Relaxed structures: amorphous La0.5Y0.5O0.91N0.39 on 4H-SiC

The learned potential PET-MAD made the insulator by melting and quenching. DFT then relaxed each cell, the stacks only partly.

A periodic stack with two interfaces, and hydrogen caps where the channel is cut (C120H24La19N18O42Si120Y19), relaxed in r2SCAN:
362
Lattice="9.2284 5.328 0 -9.2284 5.328 0 0 0 47.0369" pbc="T T T"
Si 1.51 2.692 0.005
Si 0.194 5.446 0.045
Si 4.598 7.934 0.035
Si -1.481 8.015 0.01
Si 2.869 5.46 0.122
Si 1.55 7.753 0.17
C -4.578 4.434 0.549
C -1.471 4.491 0.47
C 4.538 4.484 0.493
C -6.168 7.076 0.548
C -3.083 7.146 0.531
C 1.538 9.685 0.515
C -3.063 1.794 0.625
C -0.012 1.771 0.584
C 7.691 4.458 0.603
C 1.527 4.395 0.761
C -0.05 7.123 0.78
C 3.132 7.132 0.818
Si -3.07 1.78 2.502
Si -0.008 1.772 2.483
Si -4.604 4.441 2.479
Si 4.589 4.449 2.469
Si 7.692 4.446 2.497
Si -1.518 4.453 2.457
Si -6.15 7.096 2.468
Si -3.081 7.112 2.465
Si 1.537 9.746 2.483
Si 1.534 4.427 2.582
Si -0.015 7.106 2.595
Si 3.092 7.109 2.619
C -1.538 0.888 3.142
C 1.538 0.888 3.142
C -6.152 3.552 3.142
C -3.076 3.552 3.142
C 0 3.552 3.142
C 3.076 3.552 3.142
C 6.152 3.552 3.142
C -4.614 6.216 3.142
C -1.538 6.216 3.142
C 1.538 6.216 3.142
C 4.614 6.216 3.142
C 0 8.88 3.142
Si -1.538 0.888 5.036
Si 1.538 0.888 5.036
Si -6.152 3.552 5.036
Si -3.076 3.552 5.036
Si 0 3.552 5.036
Si 3.076 3.552 5.036
Si 6.152 3.552 5.036
Si -4.614 6.216 5.036
Si -1.538 6.216 5.036
Si 1.538 6.216 5.036
Si 4.614 6.216 5.036
Si 0 8.88 5.036
C -3.076 1.776 5.666
C 0 1.776 5.666
C 3.076 1.776 5.666
C -7.69 4.44 5.666
C -4.614 4.44 5.666
C -1.538 4.44 5.666
C 1.538 4.44 5.666
C 4.614 4.44 5.666
C 7.69 4.44 5.666
C -3.076 7.104 5.666
C 0 7.104 5.666
C 3.076 7.104 5.666
Si -3.076 1.776 7.554
Si 0 1.776 7.554
Si 3.076 1.776 7.554
Si -7.69 4.44 7.554
Si -4.614 4.44 7.554
Si -1.538 4.44 7.554
Si 1.538 4.44 7.554
Si 4.614 4.44 7.554
Si 7.69 4.44 7.554
Si -3.076 7.104 7.554
Si 0 7.104 7.554
Si 3.076 7.104 7.554
C 0 0 8.178
C -4.614 2.664 8.178
C -1.538 2.664 8.178
C 1.538 2.664 8.178
C 4.614 2.664 8.178
C -6.152 5.328 8.178
C -3.076 5.328 8.178
C 0 5.328 8.178
C 3.076 5.328 8.178
C 6.152 5.328 8.178
C -1.538 7.992 8.178
C 1.538 7.992 8.178
Si 0 0 10.071
Si -4.614 2.664 10.071
Si -1.538 2.664 10.071
Si 1.538 2.664 10.071
Si 4.614 2.664 10.071
Si -6.152 5.328 10.071
Si -3.076 5.328 10.071
Si 0 5.328 10.071
Si 3.076 5.328 10.071
Si 6.152 5.328 10.071
Si -1.538 7.992 10.071
Si 1.538 7.992 10.071
C -3.076 1.776 10.702
C 0 1.776 10.702
C 3.076 1.776 10.702
C -7.69 4.44 10.702
C -4.614 4.44 10.702
C -1.538 4.44 10.702
C 1.538 4.44 10.702
C 4.614 4.44 10.702
C 7.69 4.44 10.702
C -3.076 7.104 10.702
C 0 7.104 10.702
C 3.076 7.104 10.702
H -3.076 1.776 11.772
H 0 1.776 11.772
H 3.076 1.776 11.772
H -7.69 4.44 11.772
H -4.614 4.44 11.772
H -1.538 4.44 11.772
H 1.538 4.44 11.772
H 4.614 4.44 11.772
H 7.69 4.44 11.772
H -3.076 7.104 11.772
H 0 7.104 11.772
H 3.076 7.104 11.772
H -3.076 1.776 15.632
H 0 1.776 15.632
H 3.076 1.776 15.632
H -7.69 4.44 15.632
H -4.614 4.44 15.632
H -1.538 4.44 15.632
H 1.538 4.44 15.632
H 4.614 4.44 15.632
H 7.69 4.44 15.632
H -3.076 7.104 15.632
H 0 7.104 15.632
H 3.076 7.104 15.632
C -3.076 1.776 16.702
C 0 1.776 16.702
C 3.076 1.776 16.702
C -7.69 4.44 16.702
C -4.614 4.44 16.702
C -1.538 4.44 16.702
C 1.538 4.44 16.702
C 4.614 4.44 16.702
C 7.69 4.44 16.702
C -3.076 7.104 16.702
C 0 7.104 16.702
C 3.076 7.104 16.702
Si 0 0 17.333
Si -4.614 2.664 17.333
Si -1.538 2.664 17.333
Si 1.538 2.664 17.333
Si 4.614 2.664 17.333
Si -6.152 5.328 17.333
Si -3.076 5.328 17.333
Si 0 5.328 17.333
Si 3.076 5.328 17.333
Si 6.152 5.328 17.333
Si -1.538 7.992 17.333
Si 1.538 7.992 17.333
C 0 0 19.227
C -4.614 2.664 19.227
C -1.538 2.664 19.227
C 1.538 2.664 19.227
C 4.614 2.664 19.227
C -6.152 5.328 19.227
C -3.076 5.328 19.227
C 0 5.328 19.227
C 3.076 5.328 19.227
C 6.152 5.328 19.227
C -1.538 7.992 19.227
C 1.538 7.992 19.227
Si -3.076 1.776 19.85
Si 0 1.776 19.85
Si 3.076 1.776 19.85
Si -7.69 4.44 19.85
Si -4.614 4.44 19.85
Si -1.538 4.44 19.85
Si 1.538 4.44 19.85
Si 4.614 4.44 19.85
Si 7.69 4.44 19.85
Si -3.076 7.104 19.85
Si 0 7.104 19.85
Si 3.076 7.104 19.85
C -3.076 1.776 21.738
C 0 1.776 21.738
C 3.076 1.776 21.738
C -7.69 4.44 21.738
C -4.614 4.44 21.738
C -1.538 4.44 21.738
C 1.538 4.44 21.738
C 4.614 4.44 21.738
C 7.69 4.44 21.738
C -3.076 7.104 21.738
C 0 7.104 21.738
C 3.076 7.104 21.738
Si -1.538 0.888 22.369
Si 1.538 0.888 22.369
Si -6.152 3.552 22.369
Si -3.076 3.552 22.369
Si 0 3.552 22.369
Si 3.076 3.552 22.369
Si 6.152 3.552 22.369
Si -4.614 6.216 22.369
Si -1.538 6.216 22.369
Si 1.538 6.216 22.369
Si 4.614 6.216 22.369
Si 0 8.88 22.369
C -1.538 0.888 24.262
C 1.538 0.888 24.262
C -6.152 3.552 24.262
C -3.076 3.552 24.262
C 0 3.552 24.262
C 3.076 3.552 24.262
C 6.152 3.552 24.262
C -4.614 6.216 24.262
C -1.538 6.216 24.262
C 1.538 6.216 24.262
C 4.614 6.216 24.262
C 0 8.88 24.262
Si 4.618 4.448 24.845
Si -6.167 7.091 24.849
Si -3.063 7.092 24.83
Si -3.072 1.781 24.912
Si -0.005 1.78 24.916
Si -4.607 4.43 24.902
Si -1.534 4.431 24.922
Si 1.533 4.437 24.918
Si 7.703 4.449 24.899
Si -0.007 7.113 24.905
Si 1.536 9.764 24.908
Si 3.067 7.096 24.95
C -3.066 7.077 26.73
C -3.084 1.782 26.806
C 0 1.774 26.802
C -7.69 4.447 26.793
C -4.586 4.435 26.78
C -1.52 4.431 26.812
C 1.546 4.411 26.794
C 4.642 4.424 26.757
C 7.702 4.466 26.773
C -6.166 7.065 26.798
C -0.048 7.135 26.779
C 3.057 7.074 26.89
Si -4.611 7.959 26.927
Si -6.126 5.258 27.428
Si -3.041 5.316 27.44
Si 6.179 5.342 27.412
Si -1.595 8.044 27.408
Si 1.469 8.013 27.436
Si 0.009 0.01 27.464
Si 1.531 2.647 27.452
Si -4.607 2.678 27.458
Si -1.541 2.653 27.463
Si 3.083 5.214 27.527
Si 0.027 5.362 27.457
O 6.147 5.298 29.032
O -1.924 8.131 29.012
O 0.008 0.045 29.099
O 1.588 2.511 29.095
O -1.514 2.592 29.114
O -4.627 2.796 29.096
O -6.064 5.2 29.054
O -3.004 5.468 29.058
N 0.117 5.486 29.122
O 1.345 8.07 29.073
N 3.296 4.953 29.191
La 4.815 3.332 30.045
Y 2.931 6.936 29.972
Y 0.013 3.641 30.221
Y -4.338 4.66 30.488
La -0.572 7.073 30.51
La 7.59 5.784 30.699
La -7.389 6.05 30.794
N -5.152 6.73 31.339
O 0.144 2.057 31.866
O 5.797 4.396 31.921
O -0.738 4.962 31.905
O -0.284 9.392 31.874
N 2.04 6.814 32.017
N -4.21 3.135 32.322
La 4.287 6.18 32.974
Y 1.291 8.609 33.091
La -2.137 3.352 33.3
Y 0.919 5.3 33.258
O 2.89 4.251 33.66
La -5.291 7.338 33.685
N -7.01 5.273 33.831
La -1.993 9.252 33.801
N 7.318 6.361 34.113
O -0.079 7.244 34.111
La 0.516 1.511 34.512
Y -5.285 3.836 34.883
N -3.247 7.632 34.889
O 0.236 3.99 34.995
N 3.819 6.791 35.272
N -3.112 3.918 35.465
La -1.45 6.028 35.714
O 2.996 2.466 36.044
Y 2.683 4.692 35.958
Y 6.038 6.783 36.011
N -5.89 4.175 37.016
Y -3.748 8.288 37.029
O 0.438 1.007 37.051
N 6.599 4.925 37.077
N 1.129 5.662 37.355
Y -6.55 6.206 37.52
O -1.496 7.681 37.484
Y -3.706 4.327 37.802
Y -0.644 9.775 37.82
La 0.076 3.467 37.866
O 3.863 4.578 37.855
O -1.598 4.895 37.893
La 2.877 7.377 37.863
O 5.391 7.47 38.138
O -4.36 6.451 38.159
Y -0.206 6.495 38.873
Y 5.606 5.452 39.043
O 0.909 8.465 39.128
O 7.836 5.024 39.839
O -6.689 6.753 39.795
O 5.281 3.382 40.04
N 0.212 4.49 40.109
O -3.767 4.428 40.158
La 2.639 4.151 40.337
O 3.734 6.297 40.298
Y -4.483 6.58 40.33
La -8.158 5.037 40.914
Y -4.926 2.895 41.173
Y -2.104 8.756 41.299
La -1.706 4.457 41.481
N -2.618 6.592 41.943
O -0.165 8.994 42.449
O 0.44 1.23 42.545
O 3.073 3.57 42.522
N -6.248 4.12 42.53
O -3.309 2.794 42.611
O 6.185 4.257 43.012
La -1.574 0.957 43.769
La 2.329 1.736 43.832
La 4.215 4.824 44.134
Y -2.804 7.429 44.137
Y -4.426 4.012 44.197
La 1.153 8.784 44.193
N 4.513 2.738 45.128
O -1.673 2.642 45.308
O -6.164 5.134 45.303
O -9.142 5.323 45.314
O -3.092 5.439 45.265
O 1.455 2.956 45.444
O 6.174 5.383 45.403
O -1.153 7.943 45.428
O 4.318 7.725 45.455
N 1.566 6.277 45.962
Si -1.542 2.68 46.923
Si 4.562 2.683 46.851
Si -3.04 5.37 46.934
Si -9.225 5.328 46.969
Si -6.147 5.279 46.959
Si 6.149 5.359 47.021

A periodic stack with two interfaces, and hydrogen caps where the channel is cut (C120H24La19N18O42Si120Y19), relaxed in r2SCAN:
362
Lattice="9.2284 5.328 0 -9.2284 5.328 0 0 0 48.2062" pbc="T T T"
Si 6.148 5.29 0.032
Si 1.557 7.999 0.034
Si 4.58 2.679 0.063
Si -1.523 7.983 0.471
C -0.02 1.764 0.564
C 3.049 1.769 0.594
C -7.687 4.443 0.619
C -4.575 4.447 0.567
C -1.552 4.427 0.576
C 1.544 4.425 0.557
C 4.598 4.447 0.649
C -3.083 7.11 0.646
C 0.016 7.069 0.628
C 3.075 7.094 0.625
C 6.132 7.071 0.623
C -1.531 9.768 0.689
Si 0.005 1.778 2.465
Si 3.059 1.778 2.485
Si -7.682 4.447 2.503
Si -4.599 4.439 2.47
Si -1.544 4.43 2.471
Si 1.539 4.426 2.465
Si 4.601 4.448 2.518
Si 3.082 7.102 2.505
Si 6.145 7.101 2.502
Si 7.691 4.452 2.58
Si -3.085 7.095 2.56
Si 0.012 7.089 2.561
C -1.538 0.888 3.142
C 1.538 0.888 3.142
C -6.152 3.552 3.142
C -3.076 3.552 3.142
C 0 3.552 3.142
C 3.076 3.552 3.142
C 6.152 3.552 3.142
C -4.614 6.216 3.142
C -1.538 6.216 3.142
C 1.538 6.216 3.142
C 4.614 6.216 3.142
C 0 8.88 3.142
Si -1.538 0.888 5.036
Si 1.538 0.888 5.036
Si -6.152 3.552 5.036
Si -3.076 3.552 5.036
Si 0 3.552 5.036
Si 3.076 3.552 5.036
Si 6.152 3.552 5.036
Si -4.614 6.216 5.036
Si -1.538 6.216 5.036
Si 1.538 6.216 5.036
Si 4.614 6.216 5.036
Si 0 8.88 5.036
C -3.076 1.776 5.666
C 0 1.776 5.666
C 3.076 1.776 5.666
C -7.69 4.44 5.666
C -4.614 4.44 5.666
C -1.538 4.44 5.666
C 1.538 4.44 5.666
C 4.614 4.44 5.666
C 7.69 4.44 5.666
C -3.076 7.104 5.666
C 0 7.104 5.666
C 3.076 7.104 5.666
Si -3.076 1.776 7.554
Si 0 1.776 7.554
Si 3.076 1.776 7.554
Si -7.69 4.44 7.554
Si -4.614 4.44 7.554
Si -1.538 4.44 7.554
Si 1.538 4.44 7.554
Si 4.614 4.44 7.554
Si 7.69 4.44 7.554
Si -3.076 7.104 7.554
Si 0 7.104 7.554
Si 3.076 7.104 7.554
C 0 0 8.178
C -4.614 2.664 8.178
C -1.538 2.664 8.178
C 1.538 2.664 8.178
C 4.614 2.664 8.178
C -6.152 5.328 8.178
C -3.076 5.328 8.178
C 0 5.328 8.178
C 3.076 5.328 8.178
C 6.152 5.328 8.178
C -1.538 7.992 8.178
C 1.538 7.992 8.178
Si 0 0 10.071
Si -4.614 2.664 10.071
Si -1.538 2.664 10.071
Si 1.538 2.664 10.071
Si 4.614 2.664 10.071
Si -6.152 5.328 10.071
Si -3.076 5.328 10.071
Si 0 5.328 10.071
Si 3.076 5.328 10.071
Si 6.152 5.328 10.071
Si -1.538 7.992 10.071
Si 1.538 7.992 10.071
C -3.076 1.776 10.702
C 0 1.776 10.702
C 3.076 1.776 10.702
C -7.69 4.44 10.702
C -4.614 4.44 10.702
C -1.538 4.44 10.702
C 1.538 4.44 10.702
C 4.614 4.44 10.702
C 7.69 4.44 10.702
C -3.076 7.104 10.702
C 0 7.104 10.702
C 3.076 7.104 10.702
H -3.076 1.776 11.772
H 0 1.776 11.772
H 3.076 1.776 11.772
H -7.69 4.44 11.772
H -4.614 4.44 11.772
H -1.538 4.44 11.772
H 1.538 4.44 11.772
H 4.614 4.44 11.772
H 7.69 4.44 11.772
H -3.076 7.104 11.772
H 0 7.104 11.772
H 3.076 7.104 11.772
H -3.076 1.776 15.632
H 0 1.776 15.632
H 3.076 1.776 15.632
H -7.69 4.44 15.632
H -4.614 4.44 15.632
H -1.538 4.44 15.632
H 1.538 4.44 15.632
H 4.614 4.44 15.632
H 7.69 4.44 15.632
H -3.076 7.104 15.632
H 0 7.104 15.632
H 3.076 7.104 15.632
C -3.076 1.776 16.702
C 0 1.776 16.702
C 3.076 1.776 16.702
C -7.69 4.44 16.702
C -4.614 4.44 16.702
C -1.538 4.44 16.702
C 1.538 4.44 16.702
C 4.614 4.44 16.702
C 7.69 4.44 16.702
C -3.076 7.104 16.702
C 0 7.104 16.702
C 3.076 7.104 16.702
Si 0 0 17.333
Si -4.614 2.664 17.333
Si -1.538 2.664 17.333
Si 1.538 2.664 17.333
Si 4.614 2.664 17.333
Si -6.152 5.328 17.333
Si -3.076 5.328 17.333
Si 0 5.328 17.333
Si 3.076 5.328 17.333
Si 6.152 5.328 17.333
Si -1.538 7.992 17.333
Si 1.538 7.992 17.333
C 0 0 19.227
C -4.614 2.664 19.227
C -1.538 2.664 19.227
C 1.538 2.664 19.227
C 4.614 2.664 19.227
C -6.152 5.328 19.227
C -3.076 5.328 19.227
C 0 5.328 19.227
C 3.076 5.328 19.227
C 6.152 5.328 19.227
C -1.538 7.992 19.227
C 1.538 7.992 19.227
Si -3.076 1.776 19.85
Si 0 1.776 19.85
Si 3.076 1.776 19.85
Si -7.69 4.44 19.85
Si -4.614 4.44 19.85
Si -1.538 4.44 19.85
Si 1.538 4.44 19.85
Si 4.614 4.44 19.85
Si 7.69 4.44 19.85
Si -3.076 7.104 19.85
Si 0 7.104 19.85
Si 3.076 7.104 19.85
C -3.076 1.776 21.738
C 0 1.776 21.738
C 3.076 1.776 21.738
C -7.69 4.44 21.738
C -4.614 4.44 21.738
C -1.538 4.44 21.738
C 1.538 4.44 21.738
C 4.614 4.44 21.738
C 7.69 4.44 21.738
C -3.076 7.104 21.738
C 0 7.104 21.738
C 3.076 7.104 21.738
Si -1.538 0.888 22.369
Si 1.538 0.888 22.369
Si -6.152 3.552 22.369
Si -3.076 3.552 22.369
Si 0 3.552 22.369
Si 3.076 3.552 22.369
Si 6.152 3.552 22.369
Si -4.614 6.216 22.369
Si -1.538 6.216 22.369
Si 1.538 6.216 22.369
Si 4.614 6.216 22.369
Si 0 8.88 22.369
C -1.538 0.888 24.262
C 1.538 0.888 24.262
C -6.152 3.552 24.262
C -3.076 3.552 24.262
C 0 3.552 24.262
C 3.076 3.552 24.262
C 6.152 3.552 24.262
C -4.614 6.216 24.262
C -1.538 6.216 24.262
C 1.538 6.216 24.262
C 4.614 6.216 24.262
C 0 8.88 24.262
Si -0.007 1.79 24.82
Si 3.088 1.789 24.838
Si 1.544 9.763 24.782
Si -4.594 4.44 24.886
Si -1.536 4.45 24.928
Si 1.535 4.435 24.94
Si 7.672 4.445 24.864
Si -3.066 7.095 24.929
Si -0.004 7.093 24.9
Si 4.62 4.444 24.965
Si 3.068 7.085 24.968
Si 6.14 7.106 24.953
C 0.001 1.785 26.693
C -7.678 4.472 26.686
C -6.128 7.113 26.72
C -4.579 4.449 26.821
C 1.52 4.394 26.844
C -1.511 4.454 26.805
C 7.674 4.469 26.791
C -3.056 7.092 26.81
C -0.02 7.128 26.762
C -3.083 1.809 26.858
C 4.632 4.424 26.884
C 3.032 7.095 26.899
Si -0.009 0.024 26.95
Si -6.118 5.343 27.019
Si 1.55 2.576 27.409
Si -1.495 2.683 27.415
Si -1.544 8.016 27.431
Si 1.454 8.058 27.401
Si 0.006 5.371 27.471
Si -4.585 7.941 27.46
Si -4.649 2.687 27.564
Si 3.052 5.229 27.598
Si -2.999 5.336 27.587
Si 6.142 5.387 27.619
O 1.548 2.156 28.964
O -1.182 2.625 29.014
O -1.547 8.224 29.022
O 1.253 8.468 28.962
O 0.032 5.555 29.104
O -4.706 7.663 29.063
N -4.737 2.873 29.242
N 2.967 5.069 29.293
N -2.899 5.256 29.275
N 6.284 5.417 29.314
Y 2.665 7.179 29.976
Y -2.845 3.205 30.292
La 8.387 5.174 30.295
La 0.861 3.752 30.461
Y -4.83 5.816 30.509
La 4.747 4.127 30.586
Y -1.484 6.703 30.589
O -1.076 8.848 31.728
O -3.49 6.966 31.799
O -1.617 1.616 31.947
N -6.523 6.028 31.942
O -4.056 4.095 31.998
N 2.773 7.172 32.136
O 2.206 3.952 32.276
N -0.73 5.282 32.278
La 5.097 6.95 32.863
La -6.538 4.064 33.051
N 5.099 4.551 33.171
Y -2.718 5.28 33.409
La 3.454 2.376 33.458
La 1.398 5.745 33.459
Y -2.136 8.925 33.632
Y -0.97 1.897 34.066
O -2.679 3.267 34.527
O 1.236 2.099 34.798
O -2.834 7.129 34.758
O 3.964 7.051 34.866
O 1.137 9.025 34.88
O -5.311 5.292 35.004
N 7.329 5.43 35.077
Y 4.957 5.184 35.473
O 3.779 3.374 35.856
Y -7.37 5.558 35.939
O 1.238 5.579 36.007
Y -4.384 3.323 36.171
Y -4.062 6.852 36.632
Y 1.118 7.757 36.586
La 1.681 3.437 36.904
O 5.519 6.529 37.238
O 0.39 1.318 37.32
Y 7.815 5.597 37.33
O 2.748 8.979 37.339
O -3.459 4.835 37.441
O -6.173 6.604 37.648
N -0.116 9.071 37.987
N -3.573 8.109 38.563
Y -7.425 4.868 39.039
La 4.745 5.687 39.198
O 2.709 4.243 39.401
Y -5.509 7.45 39.524
Y -3.431 4.399 39.551
La -1.568 8.474 39.6
O 7.056 5.369 39.693
O 1.528 1.75 40.269
N -5.363 5.318 40.442
N 5.167 7.669 40.436
N -1.379 3.919 40.644
La 0.853 3.807 41.134
N 1.161 9.208 41.232
La -2.032 1.873 41.461
Y -7.436 5.882 42.032
La -5.365 3.477 42.109
La 0.541 7.312 42.398
O 0.289 2.01 42.896
O 0.87 5.005 43.462
O -3.496 2.737 43.702
O 2.471 7.494 43.711
N -5.969 5.406 43.786
O 5.326 3.832 44.21
O -0.338 7.989 44.299
La -0.377 3.293 44.925
La 3.292 2.305 44.96
La 5.08 6.136 45.01
La 1.368 9.717 45.101
Y -4.312 4.386 45.28
Y 1.492 6.192 45.275
La -2.404 8.178 45.548
N 1.45 2.642 46.288
N -2.96 5.698 46.33
O -1.751 2.594 46.534
O -6.103 5.271 46.543
O -0.007 5.3 46.526
O 3.166 5.402 46.483
O 4.58 7.942 46.546
O 6.259 5.088 46.624
O 1.509 7.944 46.615
O -0.158 10.427 46.575
O 4.673 2.713 46.662
Si 1.503 2.647 48.006
Si -3.024 5.38 48.01
Si -1.585 2.632 48.146
Si 3.086 5.325 48.149
Si -6.129 5.321 48.185
Si -0.016 5.269 48.156
Si 4.609 7.981 48.19
Si -0.012 10.639 48.173
